Relaxed structures: R-3m HgIn(01-12) on Fm-3m TbN(100)

4 cells of HgIn(01-12) on 6 of TbN(100), with [01-1-1] along [001]; the film is strained by +2.1% and +0.4% in the plane and −1.2% along its normal. The learned potential PET-MAD placed the film on the substrate, for up to three pairs of terminations. DFT then relaxed up to 6 Å on each side of the interface, with the rest of the substrate held and the rest of the film rigid, and the same atoms of each slab alone.

The interface (20 Hg, 20 In, 54 N and 54 Tb atoms), relaxed in r2SCAN+rVV10:
148
Lattice="3.4758 3.4758 0 -10.4274 10.4274 0 0 0 48" pbc="T T F"
Tb 0 3.474 7.122
Tb 3.476 3.474 7.122
Tb -3.476 6.95 7.122
Tb 0 6.95 7.122
Tb -6.952 10.425 7.122
Tb -3.476 10.425 7.122
N 1.733 1.734 7.156
N -1.743 5.21 7.156
N 1.733 5.21 7.156
N -5.219 8.686 7.156
N -1.743 8.686 7.156
N -5.219 12.162 7.156
Tb -1.734 1.739 9.495
N -0.006 3.474 9.479
N 3.47 3.474 9.479
Tb -5.21 5.214 9.495
Tb -1.734 5.214 9.495
N -3.481 6.95 9.479
N -0.006 6.95 9.479
Tb -8.686 8.69 9.495
Tb -5.21 8.69 9.495
N -6.957 10.426 9.479
N -3.481 10.426 9.479
Tb -8.686 12.166 9.495
Tb 0 0 11.938
N -1.738 1.738 11.938
N 1.738 1.738 11.938
Tb -3.476 3.476 11.938
Tb 0 3.476 11.938
N -5.214 5.214 11.938
N -1.738 5.214 11.938
Tb -6.952 6.952 11.938
Tb -3.476 6.952 11.938
N -8.689 8.689 11.938
N -5.214 8.69 11.938
Tb -6.952 10.427 11.938
N 0 0 14.396
Tb -1.738 1.738 14.396
Tb 1.738 1.738 14.396
N -3.476 3.476 14.396
N 0 3.476 14.396
Tb -5.214 5.214 14.396
Tb -1.738 5.214 14.396
N -6.952 6.952 14.396
N -3.476 6.952 14.396
Tb -8.69 8.69 14.396
Tb -5.214 8.69 14.396
N -6.952 10.427 14.396
Tb 0 0 16.854
N -1.738 1.738 16.854
N 1.738 1.738 16.854
Tb -3.476 3.476 16.854
Tb 0 3.476 16.854
N -5.214 5.214 16.854
N -1.738 5.214 16.854
Tb -6.952 6.952 16.854
Tb -3.476 6.952 16.854
N -8.689 8.689 16.854
N -5.214 8.69 16.854
Tb -6.952 10.427 16.854
N 0 0 19.312
Tb -1.738 1.738 19.312
Tb 1.738 1.738 19.312
N -3.476 3.476 19.312
N 0 3.476 19.312
Tb -5.214 5.214 19.312
Tb -1.738 5.214 19.312
N -6.952 6.952 19.312
N -3.476 6.952 19.312
Tb -8.69 8.69 19.312
Tb -5.214 8.69 19.312
N -6.952 10.427 19.312
Tb 0 0 21.77
N -1.738 1.738 21.77
N 1.738 1.738 21.77
Tb -3.476 3.476 21.77
Tb 0 3.476 21.77
N -5.214 5.214 21.77
N -1.738 5.214 21.77
Tb -6.952 6.952 21.77
Tb -3.476 6.952 21.77
N -8.689 8.689 21.77
N -5.214 8.69 21.77
Tb -6.952 10.427 21.77
Tb 1.743 1.748 24.214
Tb -1.749 1.754 24.225
Tb -5.211 5.215 24.218
Tb -1.743 5.223 24.228
N -3.475 6.953 24.238
Tb -8.674 8.68 24.223
Tb -5.204 8.684 24.231
N -3.467 3.468 24.257
N 0.003 3.482 24.262
N 3.471 3.474 24.259
N -6.961 6.963 24.261
N -6.948 10.429 24.261
N 1.709 1.707 26.523
N -5.213 5.216 26.538
N -1.749 5.225 26.537
N -5.199 8.677 26.539
Tb 0.014 0.025 26.627
N -1.729 1.747 26.646
Tb 0.001 3.48 26.634
N -8.697 8.707 26.645
Tb -6.955 10.435 26.623
Tb -3.517 3.524 26.671
Tb -6.896 6.904 26.673
Tb -3.471 6.952 26.665
In -5.242 12.15 29.006
In 1.729 5.176 29.061
Hg -1.284 4.71 29.245
Hg -5.715 9.225 29.224
Hg 2.103 2.234 29.258
Hg -3.543 6.977 29.875
In -0.589 7.448 30.145
In -6.491 6.531 30.239
Hg -8.919 10.608 31.222
Hg -0.769 2.352 31.928
In -0.269 5.354 32.517
Hg -6.307 8.388 32.494
In -5.847 11.346 32.462
In 2.145 2.897 32.589
Hg -3.392 5.187 32.648
In -3.184 8.283 32.698
Hg -0.268 0.633 35.19
Hg -2.875 3.24 35.19
In 0.167 3.675 35.19
Hg -5.482 5.847 35.19
In -2.44 6.282 35.19
Hg -8.088 8.454 35.19
In -5.047 8.889 35.19
In -7.654 11.495 35.19
In 0.562 1.48 37.904
In -2.044 4.087 37.904
In -4.651 6.694 37.904
In -7.258 9.3 37.904
Hg 0.97 4.504 37.976
Hg -1.637 7.11 37.976
Hg -4.244 9.717 37.976
Hg -6.851 12.324 37.976
In -1.404 2.148 40.59
In -4.011 4.754 40.59
In -6.618 7.361 40.59
In -9.225 9.968 40.59
Hg 1.638 2.586 40.882
Hg -0.969 5.192 40.882
Hg -3.576 7.799 40.882
Hg -6.182 10.406 40.882

The strained slab of R-3m HgIn(01-12) alone (20 Hg and 20 In atoms), relaxed in r2SCAN+rVV10:
40
Lattice="3.4758 3.4758 0 -10.4274 10.4274 0 0 0 25.6" pbc="T T F"
Hg 1.3 2.236 7.118
Hg -1.307 4.843 7.118
Hg -3.914 7.449 7.118
Hg -6.521 10.056 7.118
In -1.728 1.816 7.447
In -4.335 4.423 7.447
In -6.941 7.03 7.447
In -9.548 9.637 7.447
Hg -0.666 2.912 10.058
In 2.346 3.315 10.082
Hg -3.273 5.519 10.058
In -0.261 5.922 10.082
Hg -5.88 8.126 10.058
In -2.868 8.529 10.082
Hg -8.487 10.732 10.058
In -5.475 11.136 10.082
Hg -0.315 0.672 12.806
Hg -2.922 3.279 12.806
In 0.119 3.714 12.806
Hg -5.529 5.886 12.806
In -2.487 6.321 12.806
Hg -8.136 8.493 12.806
In -5.094 8.928 12.806
In -7.701 11.534 12.806
In 0.515 1.519 15.521
In -2.092 4.126 15.521
In -4.698 6.733 15.521
In -7.305 9.339 15.521
Hg 0.922 4.543 15.593
Hg -1.684 7.149 15.593
Hg -4.291 9.756 15.593
Hg -6.898 12.363 15.593
In -1.451 2.187 18.207
In -4.058 4.793 18.207
In -6.665 7.4 18.207
In -9.272 10.007 18.207
Hg 1.591 2.624 18.499
Hg -1.016 5.231 18.499
Hg -3.623 7.838 18.499
Hg -6.23 10.445 18.499
